Relaxed structures from a DFT study of SiH2I2 adsorbed on bare bixbyite Y2O3(111)

They can include metastable forms and reference structures, such as a clean host or a free molecule. Learned potentials proposed many of the starting structures, and made any amorphous part.

A slab (H2I2O72SiY48), relaxed in r2SCAN+rVV10 with the first 40 atoms held:
125
Lattice="14.9658 0 0 -7.4829 12.9608 0 0 0 29" pbc="T T F"
O -0.028 6.558 5
O -1.793 9.699 5
O 1.81 9.658 5.001
O 3.585 6.307 5.317
O -3.818 6.697 5.316
O 0.222 12.912 5.317
O 9.199 3.11 5.449
O 7.665 6.412 5.45
O 10.955 0.029 5.457
O 5.573 3.434 5.451
O 2.027 3.454 5.459
O 9.457 9.473 5.458
Y 7.277 2.026 5.811
Y 9.565 5.29 5.811
Y 5.596 5.64 5.811
Y -0.003 8.639 5.75
Y -1.866 5.791 5.893
Y 3.393 8.45 5.894
Y -1.538 11.675 5.894
Y 11.103 2.109 6.04
Y 3.754 2.286 6.041
Y 1.62 5.535 6.039
Y 7.582 8.562 6.041
Y -3.504 8.785 6.039
Y 1.873 11.597 6.039
Y 0.318 2.337 6.259
Y -5.621 11.512 6.259
Y 5.294 12.068 6.259
O 1.976 0.774 6.368
O 13.301 1.325 6.368
O 7.161 10.857 6.368
O 5.379 0.816 6.641
O 11.563 4.25 6.64
O 5.496 7.889 6.642
O -0.355 4.382 6.806
O 3.86 10.463 6.805
O -3.515 11.072 6.805
O -1.696 7.598 7.076
O 1.743 7.694 7.076
O -0.058 10.624 7.076
O 7.554 2.282 7.973
O 5.675 5.268 7.979
O 9.212 5.405 7.973
O 10.991 1.901 8.209
O 3.636 2.473 8.214
O 7.813 8.574 8.214
O 0.287 2.105 8.447
O 2.001 5.117 8.364
O -4.04 8.657 8.358
O -5.801 11.665 8.448
O 2.032 12.144 8.352
O 5.506 12.156 8.434
Y 5.589 1.335 8.8
Y 13.127 1.411 8.824
Y 11.011 4.166 8.808
Y 5.824 7.445 8.829
Y 7.168 10.665 8.828
Y 2.135 0.904 8.863
Y -0.017 4.334 9.016
Y 7.487 4.327 8.998
Y -3.743 10.79 9.002
Y 3.735 10.805 9.013
Y 9.11 1.186 9.224
Y 3.942 4.468 9.232
Y 1.824 7.226 9.217
Y 9.384 7.305 9.215
Y -2.119 7.745 9.214
Y 0.308 10.934 9.195
O -0.301 6.507 9.63
O 1.973 9.466 9.574
O -1.687 9.946 9.607
O 12.941 3.501 9.668
O 5.44 9.465 9.675
O -3.443 12.941 9.676
O 7.147 0.07 9.821
O 11.332 6.162 9.818
O 3.951 6.687 9.865
O 7.413 6.357 10.043
O 5.785 3.231 10.06
O 9.279 3.369 10.054
O 13.205 0.929 10.948
O 1.806 1.131 11.043
O 7.539 10.979 10.954
O 0.331 4.229 11.218
O -3.988 10.546 11.235
O 3.618 11.135 11.23
O 9.459 0.755 11.393
O 3.46 4.223 11.397
O 9.574 7.841 11.383
O 1.649 7.372 11.535
O -1.965 7.869 11.697
O 0.307 10.752 11.68
Y 2.178 9.526 11.763
Y -1.853 10.086 11.777
Y -0.284 6.283 11.871
Y -4.029 12.727 11.933
Y 7.391 0.079 11.997
Y -1.675 3.099 11.976
Y 11.212 6.37 11.992
Y 5.588 9.986 11.987
Y 11.559 0.177 12.145
Y 3.741 6.486 12.097
Y 8.993 9.912 12.149
Y 9.362 3.009 12.223
Y 5.464 3.449 12.199
Y 7.687 6.629 12.205
Y 14.946 0.002 12.278
Y 1.744 2.978 12.257
O -2.06 5.172 12.53
O 5.768 5.539 12.531
O 4 8.577 12.542
O -2.01 12.176 12.487
O 7.277 2.241 12.586
O 9.38 5.215 12.569
O 11.355 2.322 12.714
O 7.249 8.692 12.72
O -0.051 2.059 13.025
O -5.704 11.899 13.035
O 5.672 11.933 13.025
O 3.835 1.889 13.183
I 1.768 5.38 14.43
Si 4.123 2.031 14.78
H 4.974 3.252 14.941
H 2.878 2.128 15.567
I 5.44 0.228 15.806

A slab (H2I2O72SiY48), relaxed in r2SCAN+rVV10 with the first 40 atoms held:
125
Lattice="14.9658 0 0 -7.4829 12.9608 0 0 0 29" pbc="T T F"
O -0.028 6.558 5
O -1.793 9.699 5
O 1.81 9.658 5.001
O 3.585 6.307 5.317
O -3.818 6.697 5.316
O 0.222 12.912 5.317
O 9.199 3.11 5.449
O 7.665 6.412 5.45
O 10.955 0.029 5.457
O 5.573 3.434 5.451
O 2.027 3.454 5.459
O 9.457 9.473 5.458
Y 7.277 2.026 5.811
Y 9.565 5.29 5.811
Y 5.596 5.64 5.811
Y -0.003 8.639 5.75
Y -1.866 5.791 5.893
Y 3.393 8.45 5.894
Y -1.538 11.675 5.894
Y 11.103 2.109 6.04
Y 3.754 2.286 6.041
Y 1.62 5.535 6.039
Y 7.582 8.562 6.041
Y -3.504 8.785 6.039
Y 1.873 11.597 6.039
Y 0.318 2.337 6.259
Y -5.621 11.512 6.259
Y 5.294 12.068 6.259
O 1.976 0.774 6.368
O 13.301 1.325 6.368
O 7.161 10.857 6.368
O 5.379 0.816 6.641
O 11.563 4.25 6.64
O 5.496 7.889 6.642
O -0.355 4.382 6.806
O 3.86 10.463 6.805
O -3.515 11.072 6.805
O -1.696 7.598 7.076
O 1.743 7.694 7.076
O -0.058 10.624 7.076
O 7.545 2.293 7.97
O 5.676 5.275 7.974
O 9.21 5.405 7.976
O 11.006 1.898 8.213
O 3.625 2.486 8.209
O 7.819 8.572 8.211
O 0.276 2.103 8.446
O 1.997 5.137 8.367
O -4.058 8.65 8.353
O -5.81 11.654 8.438
O 2.041 12.135 8.353
O 5.517 12.151 8.437
Y 2.143 0.885 8.808
Y 5.595 1.33 8.822
Y 11.013 4.16 8.81
Y 5.85 7.438 8.797
Y 7.177 10.668 8.81
Y 13.121 1.391 8.868
Y -0.003 4.324 9.025
Y 7.479 4.319 9.011
Y -3.746 10.792 9.014
Y 3.727 10.81 9.018
Y 9.097 1.185 9.2
Y 3.942 4.479 9.217
Y 1.827 7.259 9.216
Y 9.383 7.297 9.229
Y -2.144 7.76 9.198
Y 0.3 10.932 9.216
O -0.29 6.534 9.606
O 2.011 9.465 9.637
O -1.71 9.941 9.569
O 12.951 3.483 9.708
O 5.455 9.45 9.656
O -3.449 12.947 9.668
O 7.162 0.072 9.838
O 11.332 6.149 9.825
O 3.962 6.739 9.818
O 5.748 3.243 10.044
O 9.277 3.38 10.043
O 7.406 6.356 10.054
O 1.682 1.078 10.938
O 13.166 0.859 11.029
O 7.498 10.994 10.966
O 0.345 4.264 11.243
O -3.984 10.529 11.225
O 3.731 11.152 11.249
O 9.513 0.784 11.323
O 3.389 4.386 11.382
O 9.578 7.837 11.4
O 0.269 10.7 11.531
O 1.653 7.35 11.704
O -1.991 7.86 11.66
Y -0.322 6.318 11.788
Y -1.863 10.084 11.759
Y 2.188 9.6 11.867
Y 5.608 9.913 11.869
Y -1.643 3.107 12.006
Y 11.206 6.362 11.998
Y 3.836 6.518 11.99
Y -3.939 12.832 11.966
Y 7.459 0.021 12.08
Y 0.073 0.062 12.165
Y 11.41 0.214 12.217
Y 1.872 2.876 12.15
Y 9.347 3.019 12.212
Y 5.413 3.34 12.211
Y 7.676 6.606 12.22
Y 9.019 9.941 12.155
O 7.305 2.216 12.541
O 4.044 8.594 12.515
O -1.956 12.131 12.546
O -2.037 5.184 12.578
O 9.378 5.213 12.575
O 5.757 5.523 12.57
O 3.812 1.952 12.703
O 11.359 2.349 12.723
O 7.238 8.693 12.675
O 0.022 2.067 13.021
O -5.687 11.955 12.955
O 5.764 11.862 13.346
I 1.957 11.813 14.41
Si 5.673 11.441 14.924
H 4.895 10.191 15.062
H 5.142 12.548 15.745
I 7.87 10.897 15.915

A slab (H2I2O72SiY48), relaxed in r2SCAN+rVV10 with the first 40 atoms held:
125
Lattice="14.9658 0 0 -7.4829 12.9608 0 0 0 29" pbc="T T F"
O -0.028 6.558 5
O -1.793 9.699 5
O 1.81 9.658 5.001
O 3.585 6.307 5.317
O -3.818 6.697 5.316
O 0.222 12.912 5.317
O 9.199 3.11 5.449
O 7.665 6.412 5.45
O 10.955 0.029 5.457
O 5.573 3.434 5.451
O 2.027 3.454 5.459
O 9.457 9.473 5.458
Y 7.277 2.026 5.811
Y 9.565 5.29 5.811
Y 5.596 5.64 5.811
Y -0.003 8.639 5.75
Y -1.866 5.791 5.893
Y 3.393 8.45 5.894
Y -1.538 11.675 5.894
Y 11.103 2.109 6.04
Y 3.754 2.286 6.041
Y 1.62 5.535 6.039
Y 7.582 8.562 6.041
Y -3.504 8.785 6.039
Y 1.873 11.597 6.039
Y 0.318 2.337 6.259
Y -5.621 11.512 6.259
Y 5.294 12.068 6.259
O 1.976 0.774 6.368
O 13.301 1.325 6.368
O 7.161 10.857 6.368
O 5.379 0.816 6.641
O 11.563 4.25 6.64
O 5.496 7.889 6.642
O -0.355 4.382 6.806
O 3.86 10.463 6.805
O -3.515 11.072 6.805
O -1.696 7.598 7.076
O 1.743 7.694 7.076
O -0.058 10.624 7.076
O 7.553 2.278 7.973
O 5.674 5.274 7.977
O 9.201 5.388 7.969
O 10.993 1.896 8.208
O 3.626 2.486 8.211
O 7.813 8.583 8.213
O 0.289 2.102 8.438
O 2.015 5.123 8.353
O -4.053 8.661 8.353
O -5.805 11.663 8.436
O 2.03 12.122 8.367
O 5.517 12.149 8.446
Y 2.133 0.882 8.81
Y 5.592 1.348 8.797
Y 13.121 1.414 8.808
Y 11.01 4.18 8.822
Y 5.85 7.458 8.811
Y 7.194 10.668 8.869
Y 0.004 4.321 9.014
Y 7.479 4.318 9.011
Y -3.749 10.784 9.018
Y 3.734 10.797 9.025
Y 9.11 1.175 9.217
Y 3.948 4.478 9.229
Y 1.828 7.225 9.199
Y 9.385 7.286 9.2
Y -2.141 7.755 9.216
Y 0.276 10.914 9.217
O -0.277 6.509 9.569
O 1.964 9.443 9.606
O -1.726 9.97 9.637
O 4.048 -0.001 9.656
O -2.011 3.5 9.667
O 5.468 9.475 9.708
O 7.143 0.062 9.818
O 11.316 6.167 9.837
O 3.968 6.739 9.826
O 9.277 3.357 10.043
O 7.395 6.344 10.043
O 5.752 3.236 10.054
O 13.185 0.918 10.937
O 1.689 0.997 10.966
O 7.633 10.973 11.029
O 0.351 4.246 11.225
O -4.047 10.616 11.249
O 3.611 11.127 11.242
O 9.524 7.847 11.323
O 9.467 0.742 11.382
O 3.383 4.377 11.4
O -1.924 7.844 11.531
O 1.665 7.308 11.659
O 0.284 10.717 11.704
Y -0.325 6.306 11.759
Y 2.166 9.523 11.788
Y -1.931 10.056 11.867
Y -3.913 12.861 11.87
Y 7.396 0.063 11.99
Y -1.667 3.134 11.966
Y 3.846 6.524 11.998
Y 5.607 9.985 12.007
Y 11.212 6.449 12.08
Y 14.87 0.033 12.165
Y 11.533 0.184 12.15
Y 1.841 2.841 12.156
Y 9.361 3.018 12.211
Y 5.4 3.345 12.219
Y 7.672 6.585 12.212
Y 9.069 9.774 12.217
O -2.051 5.202 12.546
O 9.388 5.218 12.541
O -1.988 12.166 12.515
O 7.298 2.225 12.57
O 5.755 5.516 12.575
O 4.005 8.606 12.578
O 3.812 1.922 12.674
O 11.363 2.326 12.702
O 7.246 8.663 12.723
O -0.034 2.059 12.954
O 5.676 11.947 13.021
O -5.678 12.024 13.346
I -3.732 8.75 14.409
Si -5.275 12.153 14.926
H -3.805 12.097 15.074
H -5.98 11.145 15.744
I 1.59 1.371 15.914

A slab (H2I2O72SiY48), relaxed in r2SCAN+rVV10 with the first 40 atoms held:
125
Lattice="14.9658 0 0 -7.4829 12.9608 0 0 0 29" pbc="T T F"
O -0.028 6.558 5
O -1.793 9.699 5
O 1.81 9.658 5.001
O 3.585 6.307 5.317
O -3.818 6.697 5.316
O 0.222 12.912 5.317
O 9.199 3.11 5.449
O 7.665 6.412 5.45
O 10.955 0.029 5.457
O 5.573 3.434 5.451
O 2.027 3.454 5.459
O 9.457 9.473 5.458
Y 7.277 2.026 5.811
Y 9.565 5.29 5.811
Y 5.596 5.64 5.811
Y -0.003 8.639 5.75
Y -1.866 5.791 5.893
Y 3.393 8.45 5.894
Y -1.538 11.675 5.894
Y 11.103 2.109 6.04
Y 3.754 2.286 6.041
Y 1.62 5.535 6.039
Y 7.582 8.562 6.041
Y -3.504 8.785 6.039
Y 1.873 11.597 6.039
Y 0.318 2.337 6.259
Y -5.621 11.512 6.259
Y 5.294 12.068 6.259
O 1.976 0.774 6.368
O 13.301 1.325 6.368
O 7.161 10.857 6.368
O 5.379 0.816 6.641
O 11.563 4.25 6.64
O 5.496 7.889 6.642
O -0.355 4.382 6.806
O 3.86 10.463 6.805
O -3.515 11.072 6.805
O -1.696 7.598 7.076
O 1.743 7.694 7.076
O -0.058 10.624 7.076
O 7.554 2.28 7.976
O 5.692 5.275 7.972
O 9.211 5.404 7.973
O 10.992 1.9 8.209
O 3.621 2.476 8.215
O 7.82 8.573 8.209
O 0.279 2.101 8.435
O 2.004 5.12 8.355
O -4.035 8.657 8.367
O -5.805 11.664 8.449
O 2.034 12.145 8.353
O 5.51 12.161 8.437
Y 5.574 1.34 8.811
Y 13.13 1.41 8.801
Y 10.999 4.171 8.797
Y 5.832 7.445 8.825
Y 7.171 10.655 8.806
Y 2.125 0.899 8.873
Y 0.015 4.32 9.024
Y 7.481 4.321 9.011
Y -3.739 10.795 9.025
Y 3.733 10.799 9.011
Y 9.105 1.183 9.223
Y 3.955 4.486 9.209
Y 1.83 7.229 9.216
Y 9.388 7.302 9.217
Y -2.111 7.741 9.217
Y 0.306 10.933 9.198
O -0.295 6.477 9.637
O 1.978 9.468 9.566
O -1.68 9.938 9.606
O 12.936 3.505 9.66
O 5.45 9.468 9.673
O -3.462 12.957 9.706
O 7.138 0.069 9.823
O 11.335 6.155 9.818
O 3.96 6.716 9.841
O 5.771 3.235 10.043
O 7.415 6.356 10.045
O 9.287 3.364 10.055
O 7.555 10.958 10.938
O 13.251 0.962 10.951
O 1.645 1.131 11.032
O -3.963 10.52 11.241
O 3.631 11.136 11.223
O 0.311 4.14 11.254
O 3.401 4.331 11.337
O 9.478 0.747 11.392
O 9.582 7.826 11.382
O 1.644 7.379 11.521
O -1.946 7.846 11.707
O 0.318 10.754 11.658
Y 2.176 9.525 11.757
Y -1.852 10.073 11.788
Y -1.697 3.137 11.877
Y -0.263 6.256 11.872
Y 7.384 0.072 11.995
Y 11.209 6.374 11.989
Y 5.592 9.961 11.981
Y -3.971 12.824 12.006
Y 11.578 0.174 12.125
Y 3.765 6.488 12.087
Y 9.032 9.896 12.144
Y 7.499 12.862 12.141
Y 9.372 3.001 12.221
Y 5.431 3.358 12.211
Y 7.667 6.601 12.213
Y 1.967 2.967 12.251
O -2.068 5.148 12.516
O 5.747 5.53 12.544
O 3.997 8.591 12.55
O 7.318 2.231 12.579
O 9.386 5.205 12.571
O -1.976 12.124 12.579
O 3.858 1.942 12.696
O 11.399 2.318 12.714
O 7.261 8.682 12.704
O -5.714 11.899 13.002
O 5.701 11.935 12.989
O -0.1 2.029 13.318
I 1.716 5.421 14.398
Si -0.345 1.991 14.933
H 13.711 0.882 15.302
H -0.849 3.29 15.432
I 1.8 1.53 16.039

A slab (H2I2O72SiY48), relaxed in r2SCAN+rVV10 with the first 40 atoms held:
125
Lattice="14.9658 0 0 -7.4829 12.9608 0 0 0 29" pbc="T T F"
O -0.028 6.558 5
O -1.793 9.699 5
O 1.81 9.658 5.001
O 3.585 6.307 5.317
O -3.818 6.697 5.316
O 0.222 12.912 5.317
O 9.199 3.11 5.449
O 7.665 6.412 5.45
O 10.955 0.029 5.457
O 5.573 3.434 5.451
O 2.027 3.454 5.459
O 9.457 9.473 5.458
Y 7.277 2.026 5.811
Y 9.565 5.29 5.811
Y 5.596 5.64 5.811
Y -0.003 8.639 5.75
Y -1.866 5.791 5.893
Y 3.393 8.45 5.894
Y -1.538 11.675 5.894
Y 11.103 2.109 6.04
Y 3.754 2.286 6.041
Y 1.62 5.535 6.039
Y 7.582 8.562 6.041
Y -3.504 8.785 6.039
Y 1.873 11.597 6.039
Y 0.318 2.337 6.259
Y -5.621 11.512 6.259
Y 5.294 12.068 6.259
O 1.976 0.774 6.368
O 13.301 1.325 6.368
O 7.161 10.857 6.368
O 5.379 0.816 6.641
O 11.563 4.25 6.64
O 5.496 7.889 6.642
O -0.355 4.382 6.806
O 3.86 10.463 6.805
O -3.515 11.072 6.805
O -1.696 7.598 7.076
O 1.743 7.694 7.076
O -0.058 10.624 7.076
O 7.555 2.277 7.976
O 5.693 5.275 7.97
O 9.21 5.403 7.973
O 10.994 1.898 8.211
O 3.62 2.475 8.214
O 7.821 8.573 8.209
O 0.278 2.103 8.437
O 2.003 5.121 8.354
O -4.036 8.658 8.367
O -5.803 11.665 8.446
O 2.033 12.144 8.352
O 5.511 12.161 8.439
Y 5.575 1.338 8.811
Y 13.13 1.407 8.81
Y 10.996 4.17 8.797
Y 5.834 7.445 8.822
Y 7.174 10.657 8.808
Y 2.124 0.897 8.869
Y 0.012 4.323 9.019
Y 7.481 4.319 9.011
Y -3.741 10.796 9.025
Y 3.733 10.804 9.014
Y 9.107 1.181 9.229
Y 3.957 4.485 9.2
Y 1.831 7.229 9.216
Y 9.387 7.302 9.217
Y -2.113 7.743 9.216
Y 0.306 10.932 9.199
O -0.295 6.481 9.637
O 1.978 9.466 9.569
O -1.683 9.94 9.606
O 12.936 3.507 9.656
O 5.451 9.47 9.668
O -3.463 12.959 9.708
O 7.139 0.067 9.825
O 11.334 6.155 9.818
O 3.961 6.717 9.838
O 5.768 3.232 10.043
O 7.414 6.356 10.044
O 9.282 3.363 10.053
O 7.572 10.96 10.938
O 13.252 0.965 10.966
O 1.641 1.124 11.029
O 0.306 4.148 11.249
O -3.965 10.525 11.242
O 3.624 11.141 11.225
O 3.402 4.325 11.323
O 9.477 0.742 11.4
O 9.584 7.828 11.382
O 1.646 7.373 11.531
O -1.947 7.849 11.704
O 0.316 10.749 11.659
Y 2.179 9.527 11.759
Y -1.853 10.075 11.788
Y -1.705 3.142 11.87
Y -0.267 6.261 11.867
Y 7.386 0.07 11.998
Y 11.207 6.374 11.99
Y 5.596 9.95 11.966
Y -3.974 12.824 12.007
Y 3.768 6.485 12.081
Y 11.579 0.174 12.154
Y 1.96 2.967 12.216
Y 9.363 3.004 12.219
Y 5.421 3.352 12.212
Y 7.665 6.598 12.212
Y 9.034 9.896 12.151
Y 7.497 12.861 12.166
O -2.066 5.156 12.515
O 5.746 5.522 12.541
O 3.998 8.584 12.546
O 7.306 2.227 12.575
O 9.384 5.208 12.57
O -1.978 12.127 12.578
O 3.835 1.944 12.723
O 11.389 2.34 12.675
O 7.264 8.678 12.703
O -5.707 11.903 13.021
O 5.71 11.902 12.954
O -0.095 2.032 13.346
I 1.765 5.354 14.409
Si -0.407 2.317 14.927
H -1.097 3.616 15.074
H 0.822 2.218 15.742
I 12.994 0.685 15.922

A slab (H2I2O72SiY48), relaxed in r2SCAN+rVV10 with the first 40 atoms held:
125
Lattice="14.9658 0 0 -7.4829 12.9608 0 0 0 29" pbc="T T F"
O -0.028 6.558 5
O -1.793 9.699 5
O 1.81 9.658 5.001
O 3.585 6.307 5.317
O -3.818 6.697 5.316
O 0.222 12.912 5.317
O 9.199 3.11 5.449
O 7.665 6.412 5.45
O 10.955 0.029 5.457
O 5.573 3.434 5.451
O 2.027 3.454 5.459
O 9.457 9.473 5.458
Y 7.277 2.026 5.811
Y 9.565 5.29 5.811
Y 5.596 5.64 5.811
Y -0.003 8.639 5.75
Y -1.866 5.791 5.893
Y 3.393 8.45 5.894
Y -1.538 11.675 5.894
Y 11.103 2.109 6.04
Y 3.754 2.286 6.041
Y 1.62 5.535 6.039
Y 7.582 8.562 6.041
Y -3.504 8.785 6.039
Y 1.873 11.597 6.039
Y 0.318 2.337 6.259
Y -5.621 11.512 6.259
Y 5.294 12.068 6.259
O 1.976 0.774 6.368
O 13.301 1.325 6.368
O 7.161 10.857 6.368
O 5.379 0.816 6.641
O 11.563 4.25 6.64
O 5.496 7.889 6.642
O -0.355 4.382 6.806
O 3.86 10.463 6.805
O -3.515 11.072 6.805
O -1.696 7.598 7.076
O 1.743 7.694 7.076
O -0.058 10.624 7.076
O 7.553 2.288 7.971
O 5.692 5.27 7.966
O 9.198 5.399 7.968
O 11.003 1.899 8.211
O 3.618 2.479 8.212
O 7.818 8.58 8.207
O 0.284 2.116 8.443
O 2.004 5.113 8.364
O -4.053 8.663 8.363
O -5.806 11.656 8.447
O 2.043 12.135 8.36
O 5.502 12.161 8.449
Y 2.128 0.878 8.835
Y 5.578 1.337 8.806
Y 13.135 1.409 8.813
Y 10.992 4.169 8.791
Y 5.854 7.456 8.804
Y 7.167 10.664 8.816
Y 0.005 4.345 9.033
Y 7.482 4.318 9.012
Y -3.719 10.788 9.043
Y 3.712 10.777 9.04
Y 9.108 1.179 9.213
Y 3.965 4.481 9.189
Y 1.829 7.23 9.216
Y 9.381 7.3 9.21
Y -2.137 7.757 9.215
Y 0.301 10.927 9.215
O -0.292 6.512 9.629
O 1.967 9.436 9.619
O -1.683 9.944 9.616
O 4.019 -0.001 9.701
O -2.026 3.518 9.674
O 5.453 9.465 9.685
O 7.143 0.093 9.804
O 11.303 6.139 9.801
O 3.991 6.719 9.796
O 5.757 3.236 10.045
O 9.281 3.365 10.048
O 7.406 6.355 10.046
O 13.263 0.981 10.973
O 1.64 1.105 10.989
O 7.547 10.976 10.954
O 0.316 4.217 11.308
O -3.949 10.518 11.267
O 3.603 11.12 11.262
O 9.486 0.764 11.38
O 3.407 4.363 11.356
O 9.563 7.826 11.376
O 1.723 7.252 11.544
O -2.046 7.826 11.544
O 0.324 10.816 11.546
Y -1.71 3.17 11.884
Y -0.332 6.384 11.861
Y 2.115 9.486 11.854
Y -1.796 10.05 11.855
Y 7.396 0.065 11.975
Y 11.191 6.376 11.97
Y 3.856 6.531 11.969
Y 5.579 9.977 11.99
Y -3.957 12.795 11.997
Y 11.569 0.181 12.123
Y 1.967 2.916 12.101
Y 9.035 9.9 12.144
Y 9.364 3.004 12.214
Y 5.437 3.345 12.214
Y 7.676 6.607 12.213
Y 7.488 12.862 12.182
O -2.061 5.183 12.547
O 7.313 2.235 12.575
O 9.374 5.204 12.568
O 5.766 5.51 12.563
O 4.003 8.59 12.553
O -1.966 12.135 12.556
O 3.825 1.947 12.711
O 11.395 2.337 12.702
O 7.254 8.689 12.705
O -5.709 11.907 13.011
O 5.693 11.95 13.006
O -0.033 2.073 13.281
I -0.005 8.613 14.291
H 1.442 3.498 14.677
Si 0.225 2.603 14.791
H -0.899 3.399 15.325
I 0.785 0.82 16.334

A slab (H2I2O72SiY48), relaxed in r2SCAN+rVV10 with the first 40 atoms held:
125
Lattice="14.9658 0 0 -7.4829 12.9608 0 0 0 29" pbc="T T F"
O -0.028 6.558 5
O -1.793 9.699 5
O 1.81 9.658 5.001
O 3.585 6.307 5.317
O -3.818 6.697 5.316
O 0.222 12.912 5.317
O 9.199 3.11 5.449
O 7.665 6.412 5.45
O 10.955 0.029 5.457
O 5.573 3.434 5.451
O 2.027 3.454 5.459
O 9.457 9.473 5.458
Y 7.277 2.026 5.811
Y 9.565 5.29 5.811
Y 5.596 5.64 5.811
Y -0.003 8.639 5.75
Y -1.866 5.791 5.893
Y 3.393 8.45 5.894
Y -1.538 11.675 5.894
Y 11.103 2.109 6.04
Y 3.754 2.286 6.041
Y 1.62 5.535 6.039
Y 7.582 8.562 6.041
Y -3.504 8.785 6.039
Y 1.873 11.597 6.039
Y 0.318 2.337 6.259
Y -5.621 11.512 6.259
Y 5.294 12.068 6.259
O 1.976 0.774 6.368
O 13.301 1.325 6.368
O 7.161 10.857 6.368
O 5.379 0.816 6.641
O 11.563 4.25 6.64
O 5.496 7.889 6.642
O -0.355 4.382 6.806
O 3.86 10.463 6.805
O -3.515 11.072 6.805
O -1.696 7.598 7.076
O 1.743 7.694 7.076
O -0.058 10.624 7.076
O 7.554 2.283 7.977
O 5.683 5.272 7.977
O 9.206 5.402 7.978
O 10.996 1.898 8.214
O 3.625 2.483 8.214
O 7.82 8.576 8.214
O 0.29 2.111 8.44
O 2.006 5.126 8.357
O -4.05 8.656 8.359
O -5.803 11.65 8.44
O 2.035 12.134 8.36
O 5.502 12.156 8.441
Y 2.135 0.875 8.836
Y 5.577 1.34 8.808
Y 13.134 1.412 8.835
Y 11.011 4.16 8.808
Y 5.855 7.457 8.805
Y 7.169 10.67 8.836
Y -0.004 4.323 9.018
Y 7.481 4.318 9.017
Y -3.743 10.799 9.02
Y 3.734 10.793 9.023
Y 9.11 1.181 9.223
Y 3.949 4.476 9.219
Y 1.827 7.227 9.201
Y 9.383 7.298 9.225
Y -2.143 7.762 9.201
Y 0.307 10.929 9.205
O -0.294 6.53 9.594
O 1.972 9.439 9.606
O -1.688 9.95 9.596
O -2.014 3.51 9.68
O 5.445 9.462 9.682
O -3.44 12.946 9.682
O 7.14 0.07 9.817
O 11.331 6.15 9.819
O 3.97 6.739 9.804
O 5.753 3.237 10.056
O 9.281 3.364 10.056
O 7.406 6.356 10.058
O 13.22 0.947 10.963
O 1.69 1.04 10.963
O 7.533 10.977 10.963
O 0.345 4.26 11.231
O -3.971 10.528 11.235
O 3.614 11.129 11.24
O 9.463 0.749 11.394
O 3.401 4.39 11.391
O 9.581 7.822 11.395
O -1.994 7.859 11.642
O 0.311 10.758 11.636
O 1.678 7.297 11.658
Y -0.326 6.311 11.778
Y 2.171 9.528 11.797
Y -1.862 10.08 11.778
Y 7.376 0.077 11.987
Y -1.625 3.108 11.998
Y 11.207 6.352 11.99
Y 3.875 6.531 11.974
Y 5.601 10.003 11.999
Y -3.982 12.812 12.001
Y 11.566 0.189 12.14
Y 1.86 2.852 12.137
Y 9.015 9.925 12.14
Y 9.364 2.998 12.223
Y 5.396 3.349 12.223
Y 7.687 6.611 12.224
Y -0.002 0.002 12.288
O 7.294 2.227 12.587
O -2.029 5.19 12.589
O 9.388 5.204 12.588
O 5.767 5.525 12.592
O 4.004 8.607 12.589
O -1.977 12.117 12.593
O 3.81 1.943 12.723
O 11.376 2.332 12.72
O 7.255 8.687 12.721
O 0.025 2.086 13.041
O -5.695 11.899 13.038
O 5.667 11.943 13.038
H 0.81 5.593 14.028
H 2.955 6.725 14.447
I 0.448 8.73 14.813
Si 1.56 6.532 14.902
I 1.552 5.619 17.134
